Relaxed structures from a DFT study of a Si dangling bond (backed by one Ge, one O and one Si) near the interface of HfO2/SiO2 on Si0.75Ge0.25(001) strained to Si

They can include metastable forms and reference structures, such as a clean host or a free molecule. Learned potentials proposed many of the starting structures, and made any amorphous part.

A reaction's end (Ge22H5Hf33O130Si100, charge -1), relaxed in HSE06:
290
Lattice="10.8885 0 0 0 10.8885 0 1.0626 -0.3853 38.1647" pbc="T T T"
O 2.838 2.757 0.086
O 8.311 8.13 0.136
Si 4.04 3.854 0.245
Si 9.472 9.266 0.223
Si 1.594 1.741 0.349
Si 1.993 7.068 0.307
Si 4.059 9.391 0.294
Si 7.2 6.984 0.422
Si 7.488 1.799 0.514
Si 9.121 3.563 0.507
Si 0.24 8.137 1.52
Si 8.505 0.047 1.649
Ge 2.824 0.054 1.567
Si 5.666 2.771 1.633
Si 3.06 5.509 1.643
Ge 5.577 8.182 1.643
Ge 0.055 2.754 1.771
Ge 8.296 5.388 1.753
Si 4.288 1.374 2.962
Ge 1.543 4.219 2.999
Si 9.804 6.79 2.979
Si 1.512 9.519 2.99
Ge 7.009 9.614 2.984
Si 4.325 6.802 3.12
Si 9.757 1.291 3.184
Si 6.907 4.089 3.152
Si 5.607 0.04 4.393
Ge 2.914 2.744 4.357
Si 8.34 2.712 4.439
Si 0.194 5.507 4.448
Si 2.907 8.197 4.383
Ge 8.392 8.159 4.357
Si 0.251 -0.042 4.478
Si 5.639 5.472 4.522
Si 1.577 1.377 5.806
Si 6.972 1.366 5.769
Si 4.243 4.107 5.785
Si 9.727 4.095 5.793
Si 7.027 6.831 5.831
Si 1.562 6.851 5.767
Si 4.28 9.546 5.786
Si 9.732 9.524 5.778
Ge 5.59 2.716 7.143
Ge 8.358 0.004 7.154
Si 2.958 0.058 7.162
Si 0.203 2.732 7.172
Ge 2.905 5.482 7.174
Si 8.393 5.474 7.17
Si 5.651 8.189 7.183
Ge 11.06 8.154 7.169
Si 9.727 1.382 8.547
Ge 6.97 4.124 8.528
Ge 1.557 9.593 8.524
Si 4.285 1.369 8.6
Si 1.533 4.108 8.553
Si 4.306 6.826 8.566
Si 9.721 6.789 8.586
Si 7.01 9.53 8.573
Si 5.691 0.023 9.941
Si 11.035 0.007 9.917
Ge 8.344 2.735 9.947
Si 2.945 2.797 9.914
Si 11.089 5.45 9.94
Ge 2.919 8.187 9.942
Si 8.368 8.175 9.946
Si 5.622 5.461 9.954
Si 1.584 1.363 11.144
Si 9.735 4.112 11.297
Si 1.55 6.782 11.337
Si 6.991 6.811 11.289
Si 4.379 9.536 11.273
Si 7.009 1.336 11.394
Si 4.331 4.085 11.383
Si 9.708 9.537 11.363
Ge 2.994 0.079 12.516
Ge 11.028 2.557 12.529
Ge 8.366 5.483 12.692
Si 3.044 5.562 12.674
Ge 5.682 8.17 12.733
Si 11.089 8.155 12.69
Si 8.33 -0.041 12.785
Si 5.682 2.703 12.779
Ge 0.947 4.695 13.218
Si 1.65 9.58 13.866
Si 4.367 1.241 14.097
Si 9.752 1.276 14.08
Si 7.005 4.109 14.146
Si 9.719 6.88 14.126
H 2.344 3.368 14.188
Si 4.261 6.893 14.198
Ge 7.029 9.501 14.332
Si 2.739 2.406 15.221
Si 10.874 5.22 15.239
Si 0.556 0.169 15.277
Si 8.716 2.96 15.307
Si 3.26 8.739 15.338
Si 5.869 5.752 15.447
Si 5.077 10.344 15.401
Si 8.23 7.854 15.634
O 1.536 1.414 15.681
O 9.839 4.056 15.818
O 7.067 6.748 15.936
H 0.9 5.672 16.308
O 3.01 3.316 16.542
O 8.151 2.203 16.652
O 11.232 10.264 16.71
H 5.324 -0.114 16.809
O 2.488 8.625 16.826
O 5.141 5.359 16.861
O 8.882 8.1 17.144
Si 1.296 9.352 17.663
Si 2.572 3.373 18.086
O 6.455 3.505 18.115
Si 7.859 2.704 18.15
O 10.042 5.921 18.154
O 1.058 3.971 18.255
Si 5.303 4.623 18.269
Si 9.791 7.511 18.347
O 11.223 8.257 18.373
O 9.209 3.48 18.649
O 2.658 1.891 18.709
O 3.81 4.196 18.77
Si 10.49 4.494 18.79
O 1.98 10.239 18.842
O 7.504 1.469 19.111
O 5.918 5.556 19.452
Si 2.061 0.745 19.653
O 9.033 7.736 19.802
O 11.444 1.243 20.037
O 6.668 10.062 20.137
Si 7.537 0.533 20.404
O 10.693 4.73 20.371
O 9.123 0.23 20.64
O 2.924 0.593 21.01
Si 6.36 5.173 20.959
Si 10.395 1.014 21.212
O 7.802 4.529 21.263
Si 9.192 7.971 21.392
Hf 5.991 8.778 21.442
O 5.258 4.15 21.602
O 6.352 6.642 21.668
O 7.058 1.205 21.787
O 3.233 5.76 21.835
O 10.333 8.94 21.815
Hf 9.7 4.451 21.974
O 10.033 2.398 22.056
O 4.146 8.226 22.057
O 9.312 6.56 22.244
O 7.834 8.531 22.2
O 2.828 3.151 22.334
O 1.549 7.707 22.316
Si 3.868 4.367 22.355
O 11.068 0.277 22.493
Si 3.006 7.188 22.538
O 5.422 10.238 22.732
Hf 3.115 1.036 22.916
O 11.26 4.793 23.312
Hf 0.696 9.236 23.3
O 2.597 9.961 23.442
Hf 7.561 6.615 23.481
Hf 6.568 0.84 23.671
O 4.872 1.919 23.724
O 1.579 1.818 23.891
O 3.826 4.594 24.012
O 6.453 4.993 23.993
Hf 10.43 1.541 24.103
O 8.838 4.855 24.115
O 8.397 1.975 24.161
O 3.335 7.204 24.21
O 5.868 7.592 24.217
Hf 1.83 3.827 24.339
Hf 4.44 9.186 24.282
O 11.45 7.826 24.827
Hf 10.409 6.03 24.883
O 8.709 7.429 24.942
O 10.63 10.611 24.894
O 6.212 10.147 25.051
O 3.705 0.321 25.241
Hf 7.487 3.597 25.177
Hf 5.029 5.907 25.156
O 10.992 3.053 25.422
O 1.359 5.479 25.615
O 6.56 1.67 25.679
Hf 4.522 2.176 25.86
O 2.703 3.002 26.056
O 5.572 3.997 26.101
Hf 2.144 7.309 26.173
O 3.698 8.765 26.186
O 6.684 6.26 26.495
O 3.739 6.015 26.672
O 8.601 9.758 26.68
O 9.775 5.991 26.763
Hf 6.819 -0.25 26.909
Hf 8.291 7.569 26.94
Hf 10.52 10.42 26.95
O 1.45 0.763 27.021
O 1.273 9.113 27.036
O 7.974 3.744 27.073
Hf 3.014 10.46 27.074
O 9.922 1.446 27.209
Hf 0.929 2.701 27.321
O 4.684 0.896 27.511
O 6.492 8.822 27.721
Hf 6.501 4.909 28.06
O 1.933 6.893 28.229
O 9.965 7.925 28.18
O 7.251 1.133 28.339
O 10.377 3.906 28.359
Hf 8.864 2.49 28.542
O 2.231 3.777 28.481
O 4.898 3.679 28.641
Hf 3.37 5.46 28.657
O 8.017 6.164 28.706
Hf 9.949 5.849 28.906
O 5.208 6.393 29.007
O 2.765 9.707 29.04
O 10.613 10.318 29.029
Hf 0.822 8.5 29.139
Hf 5.586 1.874 29.363
O 0.912 1.859 29.519
O 7.29 3.455 29.571
Hf 5.758 8.33 29.551
O 5.398 10.482 29.814
O 3.72 1.501 30.056
O 11.056 6.925 30.269
O 9.26 1.86 30.427
Hf 2.347 2.962 30.364
O 2.883 5.096 30.537
O 7.37 8.208 30.533
Hf 10.884 0.474 30.744
Hf 3.603 10.361 30.688
O 9.536 4.636 30.912
O 0.888 9.346 31.046
O 4.407 8.477 31.056
O 5.844 2.487 31.404
Hf 7.921 3.23 31.563
O 1.937 0.833 31.759
O 1.054 3.673 31.823
Si 10.574 4.481 32.129
Si 7.707 8.396 32.099
O 3.501 3.376 32.221
O 7.066 4.912 32.244
Hf 11.154 7.853 32.31
O 9.872 0.087 32.436
O 2.391 7.202 32.418
O 9.165 7.831 32.35
O 7.463 9.938 32.481
Hf 2.508 5.175 32.623
Si 4.821 2.588 32.675
O 7.805 1.69 32.785
O 11.235 5.798 32.772
O 6.502 7.578 32.913
O 3.204 9.828 32.858
O 4.242 1.105 33.027
Si 8.405 0.235 33.09
O 4.727 5.943 33.101
Hf 4.049 7.941 33.127
Si 2.734 0.462 33.151
O 9.763 3.571 33.233
Si 6.374 5.929 33.255
O 5.42 3.297 34.012
O 11.172 8.706 34.095
O 1.911 0.772 34.464
O 2.439 5.193 34.577
O 8.256 0.053 34.708
O 7.181 5.833 34.664
Si 9.976 3.416 34.898
O 3.411 7.598 34.973
O 11.503 2.867 35.228
O 8.784 2.482 35.414
O 9.62 4.893 35.427
O 9.255 7.447 35.4
O 3.478 2.516 35.481
Si 5.102 2.773 35.544
Si 10.747 8.124 35.534
Si 1.948 1.938 35.603
Si 8.479 6.046 35.633
Si 2.436 6.438 35.606
Si 7.797 1.223 35.725
O 6.187 1.546 35.654
O 11.817 6.964 35.866
O 5.436 3.759 36.794
O 10.809 9.187 36.783
O 1.863 1.241 37.053
O 2.836 5.87 37.071
O 7.863 5.977 37.125
O 8.107 0.769 37.227
H 5.77 9.58 37.249
H 10.658 3.6 37.34
O 4.003 7.917 37.974

A reaction's end (Ge22H5Hf33O130Si100, charge -1), relaxed in HSE06:
290
Lattice="10.8885 0 0 0 10.8885 0 1.0626 -0.3853 38.1647" pbc="T T T"
O 2.842 2.755 0.092
O 8.313 8.13 0.14
Si 4.044 3.852 0.241
Si 9.475 9.264 0.217
Si 1.597 1.738 0.345
Si 1.998 7.063 0.306
Si 4.066 9.388 0.295
Si 7.203 6.982 0.417
Si 7.493 1.796 0.512
Si 9.129 3.559 0.51
Si 0.243 8.136 1.513
Si 8.511 0.043 1.647
Ge 2.826 0.051 1.563
Si 5.67 2.77 1.629
Si 3.066 5.504 1.644
Ge 5.583 8.178 1.644
Ge 8.297 5.386 1.747
Ge 0.063 2.748 1.775
Si 4.292 1.371 2.955
Ge 1.553 4.209 3.003
Si 9.807 6.787 2.97
Si 1.515 9.518 2.986
Ge 7.016 9.611 2.983
Si 6.909 4.088 3.149
Si 4.331 6.798 3.121
Si 9.762 1.286 3.185
Si 5.61 0.039 4.384
Ge 2.927 2.734 4.366
Si 8.343 2.71 4.433
Si 0.196 5.504 4.439
Si 2.909 8.195 4.377
Ge 8.4 8.155 4.356
Si 5.646 5.47 4.526
Si 0.255 10.84 4.481
Si 1.584 1.366 5.812
Si 6.972 1.367 5.758
Si 4.253 4.104 5.792
Si 9.731 4.095 5.784
Si 7.038 6.828 5.833
Si 1.559 6.851 5.756
Si 4.282 9.546 5.775
Si 9.738 9.516 5.782
Ge 8.353 0.003 7.14
Ge 5.609 2.717 7.149
Si 2.963 0.041 7.17
Si 0.206 2.733 7.163
Ge 2.896 5.48 7.163
Si 8.408 5.472 7.176
Ge 11.066 8.144 7.175
Si 5.653 8.194 7.17
Si 9.734 1.372 8.526
Ge 6.996 4.121 8.545
Si 4.307 6.819 8.541
Ge 1.566 9.566 8.545
Si 4.288 1.37 8.59
Si 1.538 4.104 8.555
Si 9.721 6.797 8.607
Si 7.006 9.534 8.564
Si 5.689 0.028 9.932
Si 11.031 0.004 9.908
Si 2.946 2.792 9.904
Si 5.619 5.471 9.938
Si 8.356 8.186 9.946
Ge 8.362 2.704 9.951
Si 11.093 5.446 9.956
Ge 2.955 8.169 9.957
Si 1.542 1.399 11.127
Si 9.701 4.115 11.292
Si 1.556 6.805 11.338
Si 6.975 6.824 11.275
Si 4.371 9.558 11.282
Si 7 1.344 11.393
Si 4.301 4.118 11.36
Si 9.697 9.545 11.355
Ge 2.951 0.104 12.493
Ge 11.079 2.682 12.554
Si 2.958 5.515 12.712
Ge 8.345 5.501 12.685
Ge 5.682 8.188 12.74
Si 11.069 8.161 12.688
Si 8.339 -0.016 12.793
Si 5.661 2.735 12.752
Ge 1.48 4.159 13.94
Si 1.636 9.584 13.854
Si 4.273 1.342 14.053
Si 9.771 1.337 14.052
Si 7.001 4.106 14.135
Si 9.808 6.768 14.099
Si 4.232 6.903 14.172
Ge 7.046 9.514 14.333
Si 2.615 2.534 15.184
Si 0.55 0.183 15.269
Si 8.747 3.01 15.313
Si 3.259 8.769 15.323
Si 5.855 5.756 15.42
Si 5.051 10.417 15.359
Si 11.032 5.339 15.527
Si 8.287 7.803 15.582
O 1.575 1.377 15.7
O 9.811 4.133 15.81
O 7.061 6.761 15.863
O 8.179 2.208 16.636
O 3.075 3.271 16.564
O 11.205 10.259 16.687
H 5.281 -0.049 16.772
O 2.502 8.676 16.815
O 5.153 5.39 16.855
O 8.903 8.052 17.104
Si 1.284 9.367 17.648
Si 7.887 2.712 18.134
Si 2.602 3.368 18.095
O 6.49 3.528 18.073
Si 5.325 4.625 18.25
O 10.03 5.912 18.237
O 1.086 3.957 18.262
Si 9.802 7.506 18.338
O 11.227 8.267 18.365
O 2.689 1.898 18.745
O 9.242 3.46 18.653
O 3.84 4.201 18.768
Si 10.52 4.477 18.806
O 1.961 10.259 18.829
O 7.504 1.493 19.105
H 5.085 8.474 19.238
O 5.934 5.55 19.445
H 5.036 7.749 19.458
Si 2.062 0.751 19.662
O 9.026 7.781 19.78
O 0.562 1.263 20.047
O 6.674 10.105 20.14
Si 7.542 0.568 20.407
O 10.73 4.683 20.392
O 9.125 0.255 20.643
O 2.917 0.569 21.02
Si 6.359 5.164 20.958
Si 10.401 1.028 21.219
O 7.801 4.523 21.262
Si 9.175 7.982 21.375
Hf 5.969 8.78 21.395
O 5.253 4.142 21.595
O 6.332 6.635 21.665
O 7.06 1.241 21.788
O 3.239 5.763 21.838
O 10.312 8.942 21.83
Hf 9.702 4.456 21.976
O 10.035 2.402 22.077
O 4.15 8.229 22.126
O 9.295 6.563 22.218
O 7.806 8.53 22.173
O 2.82 3.15 22.332
O 1.547 7.708 22.317
Si 3.865 4.361 22.353
O 11.071 0.279 22.495
Si 2.999 7.18 22.558
O 5.412 10.248 22.712
Hf 3.109 1.028 22.924
O 11.261 4.807 23.317
Hf 0.687 9.236 23.303
Hf 7.552 6.617 23.47
O 2.585 9.96 23.455
Hf 6.558 0.842 23.659
O 4.866 1.924 23.722
O 1.576 1.82 23.899
O 3.825 4.586 24.011
O 6.452 4.99 23.992
Hf 10.426 1.541 24.107
O 8.836 4.857 24.111
O 8.395 1.972 24.168
O 3.322 7.184 24.227
O 5.867 7.579 24.234
Hf 1.826 3.828 24.339
Hf 4.447 9.173 24.262
O 11.445 7.822 24.83
Hf 10.405 6.028 24.887
O 8.703 7.426 24.936
O 10.625 10.606 24.894
O 6.21 10.143 25.037
O 3.701 0.33 25.237
Hf 7.488 3.595 25.174
Hf 5.026 5.899 25.159
O 10.985 3.058 25.423
O 1.353 5.476 25.626
O 6.552 1.665 25.675
Hf 4.517 2.177 25.856
O 2.698 3.005 26.06
O 5.572 3.995 26.104
Hf 2.144 7.308 26.171
O 3.693 8.767 26.174
O 6.682 6.256 26.503
O 3.739 6.012 26.678
O 8.597 9.755 26.676
O 9.763 5.988 26.765
Hf 6.815 -0.251 26.895
Hf 8.285 7.567 26.934
Hf 10.516 10.416 26.947
O 1.445 0.763 27.02
O 1.269 9.112 27.035
O 7.971 3.74 27.074
Hf 3.012 10.46 27.062
O 9.918 1.443 27.206
Hf 0.926 2.701 27.317
O 4.679 0.895 27.51
O 6.485 8.824 27.718
Hf 6.497 4.905 28.062
O 1.931 6.893 28.233
O 9.963 7.923 28.177
O 7.247 1.128 28.333
O 10.372 3.902 28.361
Hf 8.86 2.485 28.537
O 2.225 3.778 28.485
O 4.893 3.677 28.645
Hf 3.367 5.459 28.657
O 8.012 6.16 28.712
Hf 9.944 5.848 28.902
O 5.205 6.392 29.012
O 2.764 9.705 29.033
O 10.609 10.316 29.029
Hf 0.82 8.498 29.134
Hf 5.582 1.866 29.358
O 0.91 1.857 29.523
Hf 5.756 8.33 29.547
O 7.286 3.448 29.57
O 5.392 10.481 29.816
O 3.716 1.498 30.058
O 11.05 6.925 30.27
O 9.254 1.854 30.427
Hf 2.345 2.96 30.363
O 2.881 5.094 30.541
O 7.368 8.214 30.531
Hf 10.881 0.472 30.741
Hf 3.595 10.357 30.683
O 9.533 4.629 30.917
O 0.893 9.344 31.043
O 4.404 8.474 31.056
O 5.844 2.479 31.405
Hf 7.918 3.224 31.558
O 1.936 0.83 31.762
O 1.054 3.67 31.827
Si 10.573 4.477 32.131
Si 7.706 8.397 32.096
O 3.502 3.373 32.223
O 7.065 4.907 32.243
Hf 11.153 7.85 32.301
O 9.872 0.083 32.437
O 2.39 7.198 32.419
O 9.164 7.833 32.351
O 7.46 9.938 32.486
Hf 2.507 5.171 32.62
Si 4.821 2.583 32.674
O 7.807 1.691 32.792
O 11.233 5.795 32.773
O 6.502 7.576 32.91
O 3.204 9.825 32.861
O 4.241 1.104 33.037
Si 8.406 0.234 33.09
O 4.728 5.94 33.103
Hf 4.049 7.939 33.121
Si 2.734 0.459 33.151
O 9.767 3.568 33.24
Si 6.375 5.927 33.251
O 5.421 3.294 34.012
O 11.176 8.7 34.093
O 1.912 0.77 34.466
O 2.439 5.19 34.579
O 8.259 0.052 34.711
O 7.184 5.832 34.661
Si 9.978 3.414 34.9
O 3.415 7.597 34.975
O 11.505 2.866 35.236
O 8.789 2.48 35.424
O 9.622 4.89 35.436
O 9.259 7.444 35.403
O 3.48 2.513 35.488
Si 5.104 2.771 35.542
Si 10.751 8.121 35.529
Si 1.95 1.936 35.602
Si 8.481 6.044 35.629
Si 2.44 6.437 35.604
Si 7.801 1.221 35.725
O 6.19 1.546 35.661
O 11.822 6.965 35.875
O 5.438 3.758 36.794
O 10.809 9.187 36.78
O 1.864 1.238 37.055
O 2.841 5.868 37.071
O 7.862 5.979 37.122
O 8.11 0.765 37.229
H 10.673 3.599 37.347
H 5.779 9.575 37.252
O 4.012 7.912 37.98
